Relaxed structures from a DFT study of an adlayer of atomic C on Si-terminated tetragonal WSi2(112)

They can include metastable forms and reference structures, such as a clean host or a free molecule. Learned potentials proposed many of the starting structures, and made any amorphous part.

A slab (C12Si60W24), relaxed in rev-vdW-DF2 with the first 48 atoms held:
96
Lattice="12.8777 0 0 -3.2607 9.6582 0 0 0 22.5" pbc="T T F"
Si 3.079 3.092 6
Si 9.518 3.092 6
Si -0.154 6.311 6
Si 6.285 6.311 6
Si 3.051 9.531 6
Si 9.49 9.531 6
Si 5.51 2.3 6.67
Si 11.949 2.3 6.67
Si 2.276 5.519 6.67
Si 8.715 5.519 6.67
Si -0.957 8.739 6.67
Si 5.482 8.739 6.67
W 1.479 1.485 7.322
W 7.918 1.485 7.322
W 4.685 4.705 7.322
W 11.124 4.705 7.322
W 1.451 7.924 7.322
W 7.89 7.924 7.322
Si 3.887 0.671 7.973
Si 10.326 0.671 7.973
Si 0.654 3.89 7.973
Si 7.093 3.89 7.973
Si 3.86 7.109 7.973
Si 10.299 7.109 7.973
Si 3.085 3.098 8.643
Si 9.524 3.098 8.643
Si -0.148 6.317 8.643
Si 6.29 6.317 8.643
Si 3.057 9.537 8.643
Si 9.496 9.537 8.643
W 5.493 2.283 9.294
W 11.932 2.283 9.294
W 2.26 5.503 9.294
W 8.699 5.503 9.294
W -0.973 8.722 9.294
W 5.465 8.722 9.294
Si 1.462 1.468 9.946
Si 7.901 1.468 9.946
Si 4.668 4.688 9.946
Si 11.107 4.688 9.946
Si 1.435 7.907 9.946
Si 7.874 7.907 9.946
Si 3.893 0.676 10.616
Si 10.332 0.676 10.616
Si 0.66 3.896 10.616
Si 7.099 3.896 10.616
Si 3.866 7.115 10.616
Si 10.304 7.115 10.616
W -0.129 6.321 11.209
W 6.267 6.319 11.249
W 3.1 3.106 11.339
W 9.5 3.117 11.316
W 3.061 9.536 11.326
W 9.476 9.512 11.251
Si 5.481 2.308 11.887
Si 2.282 5.519 11.874
Si 8.621 5.517 11.902
Si -1.016 8.688 11.923
Si 5.525 8.714 11.918
Si 11.978 2.279 11.969
Si 8.088 1.423 12.619
Si 1.44 1.503 12.649
Si 11.232 4.767 12.636
Si 1.559 7.84 12.561
Si 4.753 4.705 12.683
Si 7.9 7.941 12.763
W 3.927 0.645 13.188
W 0.706 4.035 13.22
W 3.953 7.08 13.244
W 10.264 7.101 13.209
W 10.451 0.82 13.319
W 7.102 3.779 13.38
Si 6.402 0.167 13.893
Si 9.577 3.495 13.965
Si 2.935 3.382 14.07
C 0.664 8.537 14.096
C 7.225 1.871 14.28
C 10.356 5.212 14.3
Si 2.219 5.788 14.467
Si 8.623 5.806 14.55
C 7.379 8.676 14.49
Si 5.372 2.302 14.566
C 3.954 5.08 14.604
Si -0.596 2.469 14.69
C 0.446 5.585 14.692
Si -0.458 7.175 14.684
C 4.037 8.514 14.714
C 10.469 2.176 14.787
Si 9.305 8.845 14.941
Si 2.068 0.472 14.984
C 0.265 0.932 14.982
C 3.571 1.899 15.038
C 7.085 5.036 15.028
Si 5.722 8.077 15.16
Si 5.508 5.831 15.284
C -1.808 8.271 15.278
